Relaxed surfaces of LiZn2AlSe4 (I-42m)

Miller indices refer to the conventional cell with roughly a = 5.7 Å, c = 11.1 Å. A slab's termination, or an adsorbate's site, needn't be the most stable one. Unless it was free, the lattice is the bulk crystal's, which may come from another functional.

A (102) slab (6 Al, 6 Li, 24 Se and 12 Zn atoms), relaxed in r2SCAN:
48
Lattice="5.7327 0 0 0 15.9653 0 0 0 24.1155" pbc="T T F"
Se 4.104 11.963 6.75
Se 4.459 8.008 6.779
Se 4.409 3.809 7.014
Se 4.265 15.819 7.044
Li 3.101 5.972 7.212
Zn 3.21 9.832 7.502
Al 3.151 13.843 7.624
Zn 3.171 1.931 7.679
Li 5.63 11.79 8.813
Zn 5.575 7.807 8.87
Al 5.653 3.912 9.01
Se 1.337 5.831 9.037
Se 1.393 9.807 9.096
Se 1.372 13.844 9.135
Zn 5.685 15.861 9.081
Se 1.306 1.909 9.157
Se 4.31 3.851 11.014
Zn 2.785 5.798 11.037
Se 4.184 7.835 10.962
Al 2.786 9.765 11.033
Se 4.188 11.74 10.984
Se 4.28 15.734 11.112
Li 2.818 1.839 11.185
Zn 2.803 13.764 11.195
Li 5.684 7.699 12.931
Zn 5.669 11.74 12.921
Se 1.414 9.77 13.004
Zn 5.651 3.741 13.079
Se 1.444 5.687 13.102
Se 1.321 13.764 13.132
Al 5.652 15.738 13.083
Se 1.318 1.704 13.153
Se 4.172 7.629 14.959
Zn 2.819 9.643 15.034
Se 4.239 11.659 14.98
Se 4.259 15.697 15.019
Se 4.204 3.708 15.078
Al 2.787 5.627 15.106
Zn 2.708 1.732 15.246
Li 2.764 13.714 15.302
Zn 0.305 7.607 16.436
Al 0.285 11.661 16.491
Zn 0.343 15.672 16.613
Li 0.234 3.567 16.903
Se 1.543 5.73 17.102
Se 1.399 9.685 17.072
Se 1.593 1.53 17.336
Se 1.238 13.541 17.366

A (110) slab (3 Al, 3 Li, 12 Se and 6 Zn atoms), relaxed in r2SCAN with the first 8 atoms held:
24
Lattice="6.8768 0 0 -2.0979 6.549 0 0 0 24.2642" pbc="T T F"
Al 0 0 11.084
Se 2.268 0.767 11.084
Li 2.389 3.275 11.084
Se 4.74 4.155 11.084
Se 5.762 0.813 13.04
Zn 3.438 0 13.11
Zn -1.049 3.275 13.11
Se 1.275 4.088 13.181
Se 2.446 0.814 6.91
Se 4.75 3.971 6.91
Li -1.968 6.454 7.215
Al 2.759 3.005 7.515
Zn 3.411 0.027 9.008
Zn 5.794 3.292 9.008
Se 1.261 4.098 8.959
Se 5.746 0.825 9.145
Se 2.298 0.877 15.109
Se 4.645 4.093 15.109
Al 2.385 3.277 15.164
Li 6.793 0.061 15.333
Zn -0.829 2.95 16.698
Zn 1.716 6.439 16.698
Se 1.316 4.057 17.151
Se 5.785 0.797 17.545

A (101) slab (6 Al, 6 Li, 24 Se and 12 Zn atoms), relaxed in r2SCAN with the first 22 atoms held:
48
Lattice="6.8768 0 0 -2.0979 10.422 0 0 0 29.3435" pbc="T T F"
Se 1.114 4.164 11.439
Se 3.504 9.375 11.439
Li 4.487 1.096 12.124
Li 0 6.307 12.124
Se 2.137 0.542 12.81
Se 4.526 5.753 12.81
Zn 1.049 2.672 13.398
Zn 3.438 7.883 13.398
Se 5.602 2.216 14.075
Se 1.114 7.427 14.075
Al 4.487 4.249 14.672
Al 0 9.46 14.672
Se 2.22 3.767 15.269
Se 4.609 8.978 15.269
Zn 5.536 0.615 15.945
Zn 1.049 5.826 15.945
Se 3.212 0.049 16.534
Se 5.602 5.26 16.534
Li 2.098 2.191 17.219
Li 4.487 7.402 17.219
Se -0.253 1.638 17.904
Se 2.137 6.849 17.904
Li 6.69 0.078 7.285
Se 0.099 4.603 7.617
Se 2.309 9.775 7.615
Zn 3.567 1.208 8.811
Zn -1.006 6.3 8.781
Se 3.469 6.274 8.846
Se 1.154 1.126 9.007
Al 0.065 3.251 9.484
Al 2.463 8.327 9.522
Se 4.673 2.737 10.229
Se 0.16 7.904 10.173
Zn 3.385 4.808 10.804
Zn -1.066 9.91 10.884
Zn 5.603 3.771 18.53
Zn 1.066 8.955 18.47
Se 3.212 3.392 19.126
Se -1.279 8.581 19.15
Al 2.022 5.39 19.825
Al 6.613 0.234 19.858
Se 2.195 10.14 20.339
Se -0.194 4.78 20.491
Zn 5.202 6.654 20.508
Zn 2.708 1.569 20.572
Se 0.762 1.107 21.75
Se 3.2 6.223 21.714
Li 2.259 8.42 22.034

A (001) slab (3 Al, 3 Li, 12 Se and 6 Zn atoms), relaxed in r2SCAN:
24
Lattice="5.7327 0 0 0 5.7327 0 0 0 30.7252" pbc="T T F"
Zn 0 2.866 8.286
Se 1.674 1.37 8.354
Se 4.059 4.363 8.354
Li 0 0 9.759
Al 2.866 2.866 9.805
Se 4.27 1.491 11.189
Se 1.463 4.242 11.189
Zn 2.866 0 12.569
Zn 0 2.866 12.603
Se 1.39 1.38 13.984
Se 4.342 4.352 13.984
Al 0 0 15.363
Li 2.866 2.866 15.363
Se 4.342 1.38 16.741
Se 1.39 4.352 16.741
Zn 0 2.866 18.122
Zn 2.866 0 18.156
Se 1.463 1.491 19.536
Se 4.27 4.242 19.536
Al 2.866 2.866 20.92
Li 0 0 20.966
Se 4.059 1.37 22.371
Zn 0 2.866 22.439
Se 1.674 4.363 22.371
